Relaxed structures: In0.625Al0.1875Ga0.1875As/In0.8125Al0.1875P on InP(001)

Each layer is strained to the substrate's lattice, and an alloy is one quasirandom cell.

A superlattice of the two layers (Al10As24Ga4In34P24), relaxed in r2SCAN:
96
Lattice="8.3226 0 0 0 8.3226 0 0 0 35.0097" pbc="T T T"
Ga 4.206 4.2 0.725
Al 4.201 8.291 0.722
In 8.276 8.28 0.715
In 8.28 4.2 0.761
As 2.197 4.176 2.13
As 2.187 8.311 2.109
As 6.125 8.22 2.241
As 6.123 4.261 2.26
In 2.174 2.078 3.701
In 6.177 2.076 3.707
In 2.157 6.249 3.704
Al 6.169 6.246 3.712
As 8.227 6.243 5.05
As 0.006 2.081 5.165
As 4.261 6.253 5.287
As 4.187 2.08 5.402
Ga 4.196 4.202 6.703
In 8.289 4.2 6.684
Al 4.19 8.293 6.705
In 8.283 8.285 6.688
As 2.185 4.176 8.098
As 2.184 8.313 8.093
As 6.137 4.258 8.211
As 6.126 8.224 8.207
In 2.169 2.08 9.676
In 6.174 2.077 9.676
In 2.151 6.247 9.678
Ga 6.165 6.244 9.68
As 8.222 6.253 11.022
As 0.001 2.069 11.132
As 4.254 6.251 11.263
As 4.184 2.079 11.373
In 8.286 4.196 12.625
Ga 4.198 4.196 12.675
Al 4.194 8.297 12.687
In 8.282 8.287 12.671
As 2.166 4.174 14.05
As 2.184 8.313 14.083
As 6.156 4.257 14.164
As 6.128 8.224 14.199
In 2.134 6.229 15.65
Al 6.188 6.226 15.642
In 2.144 2.097 15.653
In 6.194 2.094 15.652
As 8.22 6.253 17.021
As 8.319 2.062 17.154
As 4.267 6.135 17.175
As 4.181 2.182 17.306
In 8.282 4.203 18.641
Al 4.197 4.203 18.701
In 4.196 8.278 18.69
In 8.275 8.273 18.697
P 2.17 4.191 19.967
P 6.148 4.272 20.101
P 2.086 8.301 20.098
P 6.223 8.212 20.233
In 2.116 2.123 21.478
In 6.207 2.117 21.522
In 2.112 6.204 21.53
Al 6.208 6.204 21.539
P 8.221 6.225 22.842
P 0.011 2.087 22.908
P 4.15 2.183 23.022
P 4.26 6.135 22.954
Al 4.174 4.172 24.346
In 8.308 4.172 24.347
In 8.306 8.302 24.348
In 4.173 8.306 24.35
P 2.184 4.171 25.686
P 6.136 4.156 25.71
P 6.231 0.001 25.834
P 2.087 8.315 25.809
In 2.117 2.123 27.238
In 6.207 2.121 27.244
In 2.115 6.202 27.231
In 6.204 6.199 27.238
P 0.001 6.22 28.649
P 8.315 2.099 28.674
P 4.171 2.187 28.781
P 4.156 6.134 28.756
Al 4.171 4.176 30.125
In 4.172 8.309 30.115
In 8.302 8.307 30.116
In 8.306 4.174 30.154
P 2.085 0.013 31.549
P 2.198 4.151 31.468
P 6.117 4.262 31.535
P 6.225 8.222 31.616
In 6.193 2.101 32.944
Al 6.192 6.222 32.936
In 2.142 2.104 32.997
In 2.132 6.222 32.952
P 8.214 6.215 34.215
P 8.305 2.1 34.348
P 4.271 6.246 34.402
P 4.196 2.082 34.534
